Relaxed point defects in Zr2IrOs3 (P63/mmc)

Each is one defect in a periodic cell, named by the atoms that it adds and removes. Nearby atoms may have rearranged, and its site needn't be the most stable one. Unless it was free, the lattice is the bulk crystal's, which may come from another functional.

One interstitial O atom (Ir2OOs6Zr4), relaxed in r2SCAN with the lattice free:
13
Lattice="-2.6019 -4.5469 0.0206 -5.2387 0.0202 0.0206 0.0354 0.0204 -8.7467" pbc="T T T"
Ir -5.204 0.025 -8.702
Zr -2.576 -1.502 -8.209
Os -3.944 -3.771 -6.573
Os -5.225 -1.552 -6.573
Os -6.463 -3.746 -6.545
Zr -2.616 -1.525 -5.154
Ir -0.092 -0.068 -4.411
Zr -5.316 -3.084 -3.828
O -3.576 -2.079 -3.453
Os -1.306 -0.768 -2.183
Os -2.463 -3.049 -2.092
Os -3.859 -0.631 -2.092
Zr -5.196 -3.015 -0.589
